Relaxed surfaces of HfPu2Ba4O10 (P21/c)

Miller indices refer to the conventional cell with roughly a = 15.6 Å, b = 6.1 Å, c = 6.1 Å, beta = 101.2°. A slab's termination, or an adsorbate's site, needn't be the most stable one. Unless it was free, the lattice is the bulk crystal's, which may come from another functional.

A (100) slab with CO added as an adsorbate (8 Ba, 1 C, 2 Hf, 21 O and 4 Pu atoms), relaxed in r2SCAN+rVV10 with the first 18 atoms held:
36
Lattice="6.0091 0 0 0 6.0408 0 0 0 28.905" pbc="T T F"
O 2.901 3.312 6.722
O 5.905 5.749 6.722
Ba 0.147 3.123 6.775
Ba 3.152 5.938 6.775
O 1.921 1.121 8.732
O 4.925 1.899 8.732
Pu 0.019 0.002 8.882
Pu 3.023 3.019 8.882
O 1.106 4.136 9.006
O 4.11 4.926 9.006
O 0.028 0.193 11.146
O 3.033 2.827 11.146
Ba 2.979 0.026 11.181
Ba 5.984 2.994 11.181
O 4.54 4.496 13.09
O 1.536 4.565 13.09
Hf 0 0 13.202
Hf 3.004 3.02 13.202
O 1.473 1.544 13.327
O 4.479 1.482 13.314
Ba 0.014 3.035 15.235
Ba 3.043 6.019 15.234
O 3 3.239 15.253
O 5.951 5.837 15.262
O 1.862 1.129 17.322
O 4.816 1.894 17.338
Pu 5.979 0.008 17.546
Pu 2.98 3.002 17.468
O 4.112 4.841 17.743
O 1.178 4.168 17.761
O 0.119 0.352 19.618
Ba 2.788 6.023 19.724
O 2.917 2.529 19.838
Ba 5.938 2.987 19.862
C 2.708 3.429 20.84
O 3.767 3.881 21.344

A (100) slab with CO added as an adsorbate (8 Ba, 1 C, 2 Hf, 21 O and 4 Pu atoms), relaxed in r2SCAN+rVV10 with the first 18 atoms held:
36
Lattice="6.0091 0 0 0 6.0408 0 0 0 28.905" pbc="T T F"
O 2.901 3.312 6.722
O 5.905 5.749 6.722
Ba 0.147 3.123 6.775
Ba 3.152 5.938 6.775
O 1.921 1.121 8.732
O 4.925 1.899 8.732
Pu 0.019 0.002 8.882
Pu 3.023 3.019 8.882
O 1.106 4.136 9.006
O 4.11 4.926 9.006
O 0.028 0.193 11.146
O 3.033 2.827 11.146
Ba 2.979 0.026 11.181
Ba 5.984 2.994 11.181
O 4.54 4.496 13.09
O 1.536 4.565 13.09
Hf 0 0 13.202
Hf 3.004 3.02 13.202
O 1.473 1.539 13.32
O 4.476 1.474 13.321
Ba 0.038 3.043 15.242
Ba 3.02 6.021 15.223
O 2.97 3.226 15.261
O 5.983 5.826 15.252
O 1.811 1.134 17.298
O 4.871 1.898 17.36
Pu 5.986 0.024 17.468
Pu 2.97 3.016 17.547
O 1.1 4.219 17.715
O 4.186 4.895 17.788
O 3.079 2.676 19.621
Ba 5.77 3.046 19.728
Ba 2.879 0.037 19.849
O 0.085 0.502 19.841
C 0.174 5.649 20.867
O 5.071 5.282 21.323

A (100) slab (8 Ba, 2 Hf, 20 O and 4 Pu atoms), relaxed in r2SCAN+rVV10 with the first 18 atoms held:
34
Lattice="6.0091 0 0 0 6.0408 0 0 0 28.905" pbc="T T F"
O 2.901 3.312 6.722
O 5.905 5.749 6.722
Ba 0.147 3.123 6.775
Ba 3.152 5.938 6.775
O 1.921 1.121 8.732
O 4.925 1.899 8.732
Pu 0.019 0.002 8.882
Pu 3.023 3.019 8.882
O 1.106 4.136 9.006
O 4.11 4.926 9.006
O 0.028 0.193 11.146
O 3.033 2.827 11.146
Ba 2.979 0.026 11.181
Ba 5.984 2.994 11.181
O 4.54 4.496 13.09
O 1.536 4.565 13.09
Hf 0 0 13.202
Hf 3.004 3.02 13.202
O 1.47 1.541 13.317
O 4.473 1.477 13.316
Ba 0.036 3.046 15.231
Ba 3.028 6.023 15.217
O 2.966 3.212 15.258
O 5.975 5.841 15.259
O 1.888 1.121 17.37
O 4.905 1.92 17.391
Pu 5.989 0.005 17.521
Pu 2.986 3.026 17.524
O 1.094 4.15 17.679
O 4.107 4.911 17.711
Ba 2.84 0.106 19.64
Ba 5.846 2.925 19.627
O 0.118 0.32 19.678
O 3.113 2.711 19.683

A (100) slab (8 Ba, 2 Hf, 20 O and 4 Pu atoms), relaxed in HSE06+D4 with the first 18 atoms held:
34
Lattice="6.0091 0 0 0 6.0408 0 0 0 28.905" pbc="T T F"
O 2.901 3.312 6.722
O 5.905 5.749 6.722
Ba 0.147 3.123 6.775
Ba 3.152 5.938 6.775
O 1.921 1.121 8.732
O 4.925 1.899 8.732
Pu 0.019 0.002 8.882
Pu 3.023 3.019 8.882
O 1.106 4.136 9.006
O 4.11 4.926 9.006
O 0.028 0.193 11.146
O 3.033 2.827 11.146
Ba 2.979 0.026 11.181
Ba 5.984 2.994 11.181
O 4.54 4.496 13.09
O 1.536 4.565 13.09
Hf 0 0 13.202
Hf 3.004 3.02 13.202
O 1.468 1.545 13.315
O 4.472 1.475 13.315
Ba 0.023 3.042 15.214
Ba 3.027 6.019 15.214
O 2.981 3.212 15.252
O 5.985 5.849 15.252
O 1.877 1.125 17.34
O 4.882 1.896 17.34
Pu 2.982 3.023 17.483
Pu 5.987 6.038 17.483
O 1.102 4.154 17.653
O 4.106 4.908 17.653
Ba 2.844 0.106 19.549
Ba 5.848 2.914 19.549
O 0.102 0.3 19.604
O 3.107 2.72 19.604

A (100) slab with CO added as an adsorbate (8 Ba, 1 C, 2 Hf, 21 O and 4 Pu atoms), relaxed in HSE06+D4 with the first 18 atoms held:
36
Lattice="6.0091 0 0 0 6.0408 0 0 0 28.905" pbc="T T F"
O 2.901 3.312 6.722
O 5.905 5.749 6.722
Ba 0.147 3.123 6.775
Ba 3.152 5.938 6.775
O 1.921 1.121 8.732
O 4.925 1.899 8.732
Pu 0.019 0.002 8.882
Pu 3.023 3.019 8.882
O 1.106 4.136 9.006
O 4.11 4.926 9.006
O 0.028 0.193 11.146
O 3.033 2.827 11.146
Ba 2.979 0.026 11.181
Ba 5.984 2.994 11.181
O 4.54 4.496 13.09
O 1.536 4.565 13.09
Hf 0 0 13.202
Hf 3.004 3.02 13.202
O 1.472 1.54 13.326
O 4.476 1.478 13.323
Ba 0.027 3.04 15.215
O 5.966 5.799 15.241
Ba 3.036 6.021 15.219
O 2.973 3.254 15.255
O 1.798 1.151 17.238
O 4.855 1.839 17.243
Pu 5.991 0.02 17.431
Pu 2.972 3.006 17.499
O 1.131 4.26 17.749
O 4.214 4.865 17.767
O 3.108 2.629 19.527
Ba 5.766 3.05 19.674
Ba 2.869 0.016 19.772
O 0.1 0.517 19.787
C 0.176 5.635 20.765
O 5.078 5.293 21.24
